Relaxed structures from a DFT study of In on Al's site at the threading edge (a-type) dislocation in AlN (P63mc)

They can include metastable forms and reference structures, such as a clean host or a free molecule. Learned potentials proposed many of the starting structures, and made any amorphous part.

The defect in the perfect supercell (Al335InN336, charge -2), relaxed in r2SCAN:
672
Lattice="17.088 -18.8346 0 20.1949 18.8346 0 0 0 9.9566" pbc="T T T"
N 15.535 -14.34 1.882
N 18.641 -14.34 1.881
N 21.755 -14.346 1.877
N 10.869 -11.657 1.882
N 23.308 -11.656 1.883
N 13.972 -11.649 1.882
N 17.088 -11.65 1.878
N 20.204 -11.648 1.882
N 9.318 -8.968 1.884
N 12.423 -8.962 1.883
N 15.532 -8.962 1.882
N 18.644 -8.962 1.882
N 21.753 -8.962 1.884
N 24.858 -8.966 1.884
N 7.767 -6.28 1.884
N 10.873 -6.276 1.884
N 13.98 -6.275 1.884
N 17.088 -6.274 1.884
N 20.196 -6.274 1.884
N 23.304 -6.275 1.885
N 26.409 -6.278 1.885
N 29.514 -6.281 1.884
N 6.217 -3.592 1.882
N 9.322 -3.587 1.884
N 12.428 -3.586 1.885
N 15.535 -3.585 1.885
N 18.642 -3.585 1.885
N 21.748 -3.586 1.885
N 24.854 -3.586 1.885
N 27.959 -3.589 1.884
N 31.065 -3.593 1.882
N 1.562 -0.902 1.882
N 4.668 -0.902 1.878
N 7.773 -0.897 1.882
N 10.878 -0.896 1.884
N 13.983 -0.896 1.885
N 17.089 -0.896 1.886
N 20.194 -0.896 1.886
N 23.3 -0.896 1.885
N 26.405 -0.897 1.884
N 29.509 -0.898 1.883
N 32.614 -0.902 1.878
N 35.72 -0.902 1.881
N 3.116 1.788 1.881
N 6.228 1.796 1.883
N 9.329 1.795 1.884
N 12.432 1.794 1.885
N 15.536 1.794 1.886
N 18.641 1.794 1.886
N 21.746 1.794 1.886
N 24.85 1.794 1.885
N 27.953 1.794 1.884
N 31.055 1.795 1.882
N 34.167 1.788 1.882
N 7.773 4.487 1.883
N 10.878 4.485 1.884
N 13.983 4.484 1.885
N 17.088 4.483 1.886
N 20.194 4.483 1.886
N 23.299 4.483 1.885
N 26.404 4.484 1.884
N 29.509 4.486 1.883
N 32.616 4.488 1.877
N 9.325 7.176 1.884
N 12.429 7.174 1.885
N 15.535 7.173 1.885
N 18.641 7.172 1.885
N 21.747 7.172 1.885
N 24.853 7.173 1.885
N 27.958 7.175 1.884
N 10.875 9.865 1.885
N 13.98 9.861 1.885
N 17.087 9.861 1.884
N 20.194 9.86 1.884
N 23.301 9.861 1.884
N 26.408 9.862 1.884
N 15.531 12.548 1.883
N 18.641 12.549 1.883
N 21.748 12.549 1.882
N 24.857 12.549 1.883
N 17.083 15.233 1.882
N 20.194 15.239 1.877
N 23.306 15.234 1.882
N 17.088 -17.041 2.142
Al 13.981 -15.247 2.461
Al 17.088 -15.22 2.523
Al 20.195 -15.247 2.461
Al 12.425 -12.555 2.47
Al 21.751 -12.554 2.47
Al 15.531 -12.545 2.467
Al 18.645 -12.545 2.467
Al 10.873 -9.864 2.473
Al 13.978 -9.859 2.472
Al 17.088 -9.86 2.47
Al 20.198 -9.859 2.473
Al 23.303 -9.864 2.473
Al 26.409 -9.865 2.474
Al 9.32 -7.175 2.473
Al 12.426 -7.171 2.473
Al 15.534 -7.172 2.473
Al 18.642 -7.172 2.473
Al 21.75 -7.171 2.474
Al 24.856 -7.174 2.474
Al 27.961 -7.176 2.474
Al 4.664 -4.491 2.472
Al 7.769 -4.486 2.473
Al 10.874 -4.483 2.474
Al 13.981 -4.483 2.474
Al 17.088 -4.483 2.474
Al 20.195 -4.482 2.475
Al 23.302 -4.483 2.475
Al 26.408 -4.484 2.474
Al 29.513 -4.486 2.473
Al 3.115 -1.803 2.467
Al 6.218 -1.796 2.47
Al 9.323 -1.794 2.473
Al 12.429 -1.793 2.474
Al 15.535 -1.793 2.475
Al 18.641 -1.793 2.475
Al 21.748 -1.793 2.475
Al 24.854 -1.793 2.475
Al 27.959 -1.795 2.473
Al 31.064 -1.797 2.471
Al 34.167 -1.803 2.466
Al 1.577 0.883 2.524
Al 4.672 0.894 2.467
Al 7.774 0.897 2.473
Al 10.878 0.897 2.474
Al 13.983 0.897 2.475
Al 17.088 0.897 2.476
Al 20.194 0.897 2.475
Al 23.299 0.897 2.475
Al 26.404 0.897 2.474
Al 29.508 0.896 2.473
Al 32.611 0.894 2.467
Al 35.706 0.883 2.523
Al 6.217 3.589 2.47
Al 9.323 3.588 2.473
Al 12.429 3.587 2.475
Al 15.535 3.587 2.475
Al 18.641 3.587 2.475
Al 21.747 3.587 2.475
Al 24.853 3.587 2.474
Al 27.959 3.588 2.473
Al 31.066 3.588 2.47
Al 7.77 6.28 2.473
Al 10.875 6.278 2.474
Al 13.981 6.277 2.475
Al 17.088 6.277 2.475
Al 20.194 6.277 2.475
Al 23.301 6.277 2.475
Al 26.407 6.278 2.474
Al 29.513 6.279 2.473
Al 12.427 8.967 2.474
Al 15.534 8.967 2.474
Al 18.641 8.966 2.474
Al 21.748 8.967 2.474
Al 24.855 8.967 2.474
Al 27.962 8.968 2.474
Al 13.979 11.656 2.474
Al 17.087 11.656 2.473
Al 20.194 11.656 2.473
Al 23.302 11.656 2.473
Al 26.41 11.656 2.473
Al 15.53 14.343 2.473
Al 18.641 14.346 2.47
Al 21.748 14.346 2.47
Al 20.194 17.041 2.461
N 13.973 -15.243 4.359
N 17.088 -15.214 4.415
N 20.203 -15.242 4.358
N 12.423 -12.552 4.37
N 21.753 -12.552 4.37
N 15.53 -12.54 4.365
N 18.646 -12.54 4.365
N 10.872 -9.863 4.372
N 13.978 -9.856 4.371
N 17.088 -9.857 4.37
N 20.198 -9.856 4.371
N 23.304 -9.862 4.372
N 26.41 -9.865 4.373
N 9.321 -7.175 4.373
N 12.427 -7.17 4.373
N 15.534 -7.169 4.372
N 18.642 -7.169 4.373
N 21.75 -7.169 4.373
N 24.855 -7.173 4.373
N 27.961 -7.176 4.374
N 4.666 -4.492 4.371
N 7.771 -4.487 4.372
N 10.876 -4.483 4.373
N 13.982 -4.482 4.373
N 17.088 -4.481 4.374
N 20.195 -4.481 4.374
N 23.301 -4.482 4.374
N 26.406 -4.485 4.374
N 29.511 -4.488 4.373
N 3.118 -1.806 4.365
N 6.22 -1.797 4.37
N 9.325 -1.794 4.372
N 12.43 -1.793 4.374
N 15.536 -1.792 4.375
N 18.642 -1.792 4.375
N 21.747 -1.793 4.375
N 24.852 -1.793 4.374
N 27.957 -1.795 4.373
N 31.062 -1.798 4.371
N 34.164 -1.806 4.365
N 1.583 0.88 4.416
N 4.677 0.893 4.365
N 7.777 0.896 4.372
N 10.88 0.897 4.373
N 13.984 0.897 4.374
N 17.089 0.897 4.375
N 20.194 0.897 4.375
N 23.299 0.897 4.375
N 26.403 0.896 4.373
N 29.505 0.895 4.372
N 32.606 0.892 4.365
N 35.701 0.88 4.415
N 6.22 3.59 4.37
N 9.325 3.588 4.372
N 12.43 3.587 4.374
N 15.536 3.587 4.375
N 18.641 3.587 4.375
N 21.747 3.587 4.375
N 24.852 3.587 4.374
N 27.957 3.588 4.372
N 31.062 3.589 4.37
N 7.771 6.28 4.372
N 10.876 6.278 4.374
N 13.982 6.277 4.374
N 17.088 6.276 4.375
N 20.194 6.276 4.374
N 23.3 6.277 4.374
N 26.406 6.278 4.373
N 29.512 6.279 4.372
N 12.427 8.967 4.374
N 15.534 8.966 4.374
N 18.641 8.965 4.374
N 21.748 8.966 4.373
N 24.855 8.966 4.373
N 27.961 8.968 4.373
N 13.978 11.655 4.373
N 17.086 11.654 4.372
N 20.194 11.654 4.372
N 23.303 11.655 4.372
N 26.411 11.656 4.373
N 15.528 14.342 4.371
N 18.639 14.343 4.37
N 21.749 14.343 4.37
N 20.194 17.031 4.358
Al 17.088 -17.041 4.939
Al 15.518 -14.334 4.959
Al 18.657 -14.334 4.959
Al 21.752 -14.348 4.958
Al 10.872 -11.658 4.961
Al 13.977 -11.652 4.958
Al 17.088 -11.655 4.959
Al 20.199 -11.652 4.959
Al 23.304 -11.657 4.961
Al 9.319 -8.968 4.962
Al 12.425 -8.965 4.961
Al 15.534 -8.965 4.961
Al 18.642 -8.965 4.961
Al 21.751 -8.964 4.962
Al 24.856 -8.968 4.963
Al 7.767 -6.279 4.962
Al 10.873 -6.276 4.963
Al 13.981 -6.276 4.963
Al 17.088 -6.276 4.963
Al 20.195 -6.276 4.963
Al 23.303 -6.276 4.963
Al 26.409 -6.278 4.963
Al 29.515 -6.28 4.963
Al 6.215 -3.589 4.961
Al 9.321 -3.587 4.962
Al 12.428 -3.586 4.963
Al 15.535 -3.586 4.963
Al 18.642 -3.586 4.964
Al 21.748 -3.586 4.964
Al 24.855 -3.587 4.963
Al 27.961 -3.588 4.963
Al 31.067 -3.59 4.961
Al 1.559 -0.919 4.959
Al 4.664 -0.899 4.959
Al 7.77 -0.897 4.961
Al 10.876 -0.897 4.963
Al 13.982 -0.897 4.964
Al 17.088 -0.896 4.964
Al 20.195 -0.896 4.964
Al 23.301 -0.897 4.964
Al 26.407 -0.897 4.963
Al 29.512 -0.898 4.961
Al 32.619 -0.899 4.959
Al 35.723 -0.919 4.958
Al 3.129 1.8 4.958
Al 6.222 1.794 4.959
Al 9.325 1.794 4.962
Al 12.43 1.794 4.964
Al 15.535 1.794 4.964
Al 18.641 1.794 4.965
Al 21.747 1.794 4.964
Al 24.852 1.794 4.964
Al 27.957 1.794 4.962
Al 31.06 1.793 4.959
Al 34.154 1.799 4.959
Al 7.77 4.486 4.961
Al 10.876 4.484 4.963
Al 13.982 4.484 4.964
Al 17.088 4.484 4.964
Al 20.194 4.484 4.965
Al 23.3 4.484 4.964
Al 26.406 4.484 4.963
Al 29.512 4.485 4.961
Al 32.619 4.486 4.958
Al 9.322 7.176 4.963
Al 12.428 7.174 4.964
Al 15.535 7.174 4.964
Al 18.641 7.174 4.964
Al 21.747 7.174 4.964
Al 24.854 7.174 4.963
Al 27.96 7.175 4.962
Al 10.874 9.865 4.963
Al 13.98 9.863 4.963
Al 17.087 9.863 4.963
Al 20.194 9.863 4.963
Al 23.301 9.863 4.963
Al 26.408 9.864 4.963
Al 15.532 12.551 4.962
Al 18.641 12.553 4.961
Al 21.748 12.553 4.961
Al 24.856 12.552 4.961
Al 17.084 15.239 4.958
Al 20.194 15.242 4.958
Al 23.305 15.24 4.958
N 15.508 -14.331 6.843
N 18.668 -14.331 6.843
N 1.556 -0.929 6.843
N 35.726 -0.929 6.843
N 3.136 1.807 6.843
N 34.146 1.807 6.843
N 17.088 -17.041 6.866
N 21.76 -14.343 6.858
N 10.868 -11.655 6.86
N 17.088 -11.653 6.86
N 23.308 -11.654 6.86
N 13.973 -11.648 6.857
N 20.203 -11.648 6.857
N 9.318 -8.967 6.862
N 12.423 -8.963 6.86
N 15.533 -8.963 6.86
N 18.643 -8.963 6.86
N 21.753 -8.962 6.861
N 24.858 -8.966 6.862
N 7.767 -6.28 6.862
N 10.873 -6.276 6.862
N 13.98 -6.275 6.862
N 17.088 -6.274 6.862
N 20.196 -6.274 6.863
N 23.304 -6.275 6.863
N 26.409 -6.278 6.863
N 29.514 -6.281 6.862
N 6.217 -3.591 6.86
N 9.322 -3.587 6.862
N 12.428 -3.586 6.863
N 15.535 -3.585 6.863
N 18.642 -3.585 6.863
N 21.748 -3.586 6.863
N 24.854 -3.586 6.863
N 27.96 -3.589 6.862
N 31.065 -3.592 6.861
N 4.665 -0.9 6.86
N 7.773 -0.898 6.86
N 10.878 -0.897 6.862
N 13.983 -0.896 6.863
N 17.089 -0.896 6.864
N 20.194 -0.896 6.864
N 23.3 -0.896 6.864
N 26.405 -0.897 6.863
N 29.51 -0.898 6.861
N 32.617 -0.9 6.86
N 6.227 1.795 6.857
N 9.329 1.795 6.861
N 12.432 1.794 6.863
N 15.536 1.794 6.864
N 18.641 1.794 6.864
N 21.746 1.794 6.864
N 24.85 1.794 6.863
N 27.953 1.795 6.861
N 31.055 1.794 6.857
N 7.775 4.487 6.861
N 10.879 4.485 6.863
N 13.983 4.484 6.864
N 17.088 4.483 6.864
N 20.194 4.483 6.864
N 23.299 4.483 6.863
N 26.404 4.484 6.862
N 29.508 4.486 6.86
N 32.611 4.491 6.858
N 9.325 7.176 6.862
N 12.429 7.174 6.863
N 15.535 7.172 6.863
N 18.641 7.172 6.863
N 21.747 7.172 6.863
N 24.853 7.173 6.863
N 27.958 7.175 6.862
N 10.875 9.865 6.863
N 13.98 9.861 6.863
N 17.087 9.86 6.862
N 20.194 9.86 6.862
N 23.301 9.861 6.862
N 26.408 9.863 6.862
N 15.531 12.548 6.861
N 18.64 12.548 6.86
N 21.749 12.548 6.86
N 24.857 12.549 6.86
N 17.082 15.234 6.857
N 20.194 15.233 6.858
N 23.307 15.235 6.857
Al 13.973 -15.243 7.446
Al 17.087 -15.208 7.399
Al 20.202 -15.243 7.446
Al 12.424 -12.552 7.448
Al 21.752 -12.552 7.448
Al 13.978 -9.859 7.449
Al 17.088 -9.861 7.449
Al 20.198 -9.859 7.45
Al 4.664 -4.491 7.449
Al 6.217 -1.796 7.449
Al 31.065 -1.796 7.45
Al 1.586 0.878 7.399
Al 7.774 0.897 7.45
Al 29.508 0.896 7.45
Al 35.696 0.878 7.399
Al 6.219 3.588 7.448
Al 31.063 3.588 7.448
Al 15.53 14.343 7.449
Al 18.639 14.344 7.448
Al 21.75 14.345 7.448
Al 20.194 17.032 7.446
Al 15.529 -12.547 7.451
Al 18.647 -12.547 7.451
Al 10.872 -9.863 7.451
Al 23.304 -9.863 7.451
Al 26.409 -9.865 7.452
Al 9.32 -7.175 7.452
Al 12.426 -7.171 7.451
Al 15.534 -7.172 7.451
Al 18.642 -7.172 7.452
Al 21.75 -7.171 7.452
Al 24.856 -7.174 7.452
Al 27.961 -7.176 7.452
Al 7.768 -4.486 7.451
Al 10.874 -4.483 7.452
Al 13.981 -4.483 7.452
Al 17.088 -4.483 7.452
Al 20.195 -4.482 7.453
Al 23.302 -4.483 7.453
Al 26.408 -4.484 7.452
Al 29.513 -4.486 7.452
Al 3.112 -1.803 7.451
Al 9.323 -1.794 7.451
Al 12.429 -1.793 7.452
Al 15.535 -1.793 7.453
Al 18.641 -1.793 7.453
Al 21.748 -1.793 7.453
Al 24.854 -1.793 7.453
Al 27.959 -1.795 7.452
Al 34.17 -1.804 7.451
Al 4.671 0.897 7.452
Al 10.878 0.897 7.452
Al 13.983 0.897 7.453
Al 17.088 0.897 7.454
Al 20.194 0.897 7.454
Al 23.299 0.897 7.453
Al 26.404 0.897 7.452
Al 32.611 0.897 7.452
Al 9.324 3.588 7.451
Al 12.43 3.587 7.453
Al 15.535 3.587 7.453
Al 18.641 3.587 7.454
Al 21.747 3.587 7.453
Al 24.853 3.587 7.452
Al 27.958 3.588 7.451
Al 7.769 6.279 7.45
Al 10.875 6.278 7.452
Al 13.981 6.277 7.453
Al 17.088 6.277 7.453
Al 20.194 6.277 7.453
Al 23.301 6.277 7.453
Al 26.407 6.278 7.452
Al 29.513 6.279 7.45
Al 12.427 8.967 7.452
Al 15.534 8.966 7.452
Al 18.641 8.966 7.452
Al 21.748 8.966 7.452
Al 24.855 8.967 7.452
Al 27.961 8.968 7.451
Al 13.979 11.656 7.452
Al 17.086 11.655 7.451
Al 20.194 11.656 7.45
Al 23.302 11.656 7.451
Al 26.41 11.656 7.451
N 13.973 -15.243 9.349
N 20.203 -15.242 9.349
N 17.088 -15.028 9.259
N 12.419 -12.549 9.348
N 15.513 -12.511 9.349
N 18.663 -12.511 9.349
N 21.757 -12.548 9.348
N 13.973 -9.847 9.348
N 17.088 -9.85 9.348
N 20.204 -9.846 9.349
N 4.672 -4.501 9.348
N 3.134 -1.835 9.349
N 6.227 -1.801 9.348
N 31.055 -1.802 9.348
N 34.148 -1.835 9.349
N 1.742 0.788 9.259
N 35.54 0.787 9.259
N 4.71 0.893 9.349
N 7.788 0.896 9.349
N 29.494 0.895 9.349
N 32.573 0.893 9.349
N 6.225 3.591 9.348
N 31.058 3.59 9.348
N 29.51 6.28 9.35
N 15.522 14.333 9.349
N 18.638 14.338 9.348
N 21.751 14.338 9.348
N 20.195 17.031 9.349
N 10.871 -9.861 9.35
N 23.306 -9.86 9.351
N 26.41 -9.865 9.352
N 9.321 -7.175 9.351
N 12.425 -7.167 9.351
N 15.534 -7.167 9.351
N 18.642 -7.167 9.351
N 21.752 -7.166 9.351
N 24.856 -7.173 9.352
N 27.96 -7.177 9.352
N 7.772 -4.488 9.351
N 10.876 -4.482 9.351
N 13.982 -4.481 9.352
N 17.088 -4.48 9.352
N 20.195 -4.48 9.352
N 23.301 -4.481 9.352
N 26.406 -4.485 9.352
N 29.509 -4.489 9.351
N 9.327 -1.795 9.351
N 12.431 -1.793 9.352
N 15.536 -1.792 9.353
N 18.641 -1.792 9.353
N 21.747 -1.792 9.353
N 24.852 -1.793 9.352
N 27.955 -1.796 9.351
N 10.883 0.897 9.351
N 13.985 0.897 9.352
N 17.089 0.897 9.353
N 20.194 0.897 9.353
N 23.297 0.897 9.353
N 26.399 0.896 9.351
N 9.328 3.589 9.351
N 12.431 3.587 9.352
N 15.536 3.587 9.353
N 18.641 3.587 9.353
N 21.746 3.587 9.353
N 24.851 3.587 9.352
N 27.955 3.588 9.351
N 7.773 6.282 9.35
N 10.877 6.278 9.352
N 13.982 6.277 9.353
N 17.088 6.276 9.353
N 20.194 6.276 9.353
N 23.3 6.276 9.352
N 26.405 6.278 9.351
N 12.427 8.966 9.352
N 15.533 8.965 9.352
N 18.641 8.964 9.352
N 21.748 8.964 9.352
N 24.855 8.966 9.352
N 27.961 8.968 9.351
N 13.976 11.652 9.351
N 17.085 11.652 9.351
N 20.194 11.652 9.35
N 23.303 11.652 9.351
N 26.412 11.653 9.351
In 17.088 -17.041 9.944
Al 15.519 -14.306 9.931
Al 18.656 -14.306 9.931
Al 21.756 -14.345 9.934
Al 10.869 -11.656 9.939
Al 23.307 -11.656 9.939
Al 13.966 -11.638 9.939
Al 17.088 -11.648 9.933
Al 20.209 -11.638 9.94
Al 9.318 -8.968 9.94
Al 12.422 -8.96 9.94
Al 15.532 -8.963 9.938
Al 18.644 -8.963 9.939
Al 21.754 -8.96 9.94
Al 24.858 -8.967 9.941
Al 7.768 -6.28 9.94
Al 10.872 -6.275 9.941
Al 13.98 -6.275 9.941
Al 17.088 -6.275 9.941
Al 20.196 -6.275 9.941
Al 23.304 -6.274 9.942
Al 26.409 -6.278 9.941
Al 29.514 -6.281 9.941
Al 6.217 -3.592 9.938
Al 9.322 -3.587 9.94
Al 12.428 -3.586 9.941
Al 15.535 -3.586 9.942
Al 18.642 -3.586 9.942
Al 21.748 -3.586 9.942
Al 24.855 -3.586 9.942
Al 27.96 -3.589 9.941
Al 31.065 -3.593 9.939
Al 1.583 -0.932 9.931
Al 4.67 -0.902 9.933
Al 7.773 -0.897 9.938
Al 10.877 -0.897 9.941
Al 13.983 -0.896 9.942
Al 17.088 -0.896 9.943
Al 20.194 -0.896 9.943
Al 23.3 -0.896 9.942
Al 26.405 -0.897 9.941
Al 29.509 -0.898 9.939
Al 32.612 -0.903 9.933
Al 35.699 -0.932 9.931
Al 3.152 1.785 9.931
Al 6.239 1.796 9.94
Al 9.331 1.795 9.941
Al 12.432 1.794 9.942
Al 15.536 1.794 9.943
Al 18.641 1.794 9.943
Al 21.746 1.794 9.943
Al 24.85 1.794 9.942
Al 27.951 1.794 9.941
Al 31.043 1.795 9.94
Al 34.13 1.785 9.931
Al 7.773 4.487 9.94
Al 10.877 4.485 9.941
Al 13.983 4.484 9.942
Al 17.088 4.484 9.943
Al 20.194 4.484 9.943
Al 23.3 4.484 9.942
Al 26.405 4.485 9.941
Al 29.51 4.487 9.939
Al 32.614 4.489 9.935
Al 9.323 7.176 9.941
Al 12.428 7.174 9.942
Al 15.535 7.173 9.942
Al 18.641 7.173 9.942
Al 21.747 7.173 9.942
Al 24.854 7.174 9.942
Al 27.959 7.175 9.941
Al 10.875 9.865 9.942
Al 13.98 9.861 9.942
Al 17.087 9.861 9.941
Al 20.194 9.861 9.941
Al 23.301 9.862 9.941
Al 26.409 9.862 9.941
Al 15.53 12.546 9.94
Al 18.641 12.549 9.939
Al 21.748 12.549 9.939
Al 24.859 12.547 9.94
Al 17.077 15.223 9.939
Al 20.194 15.237 9.935
Al 23.312 15.224 9.939
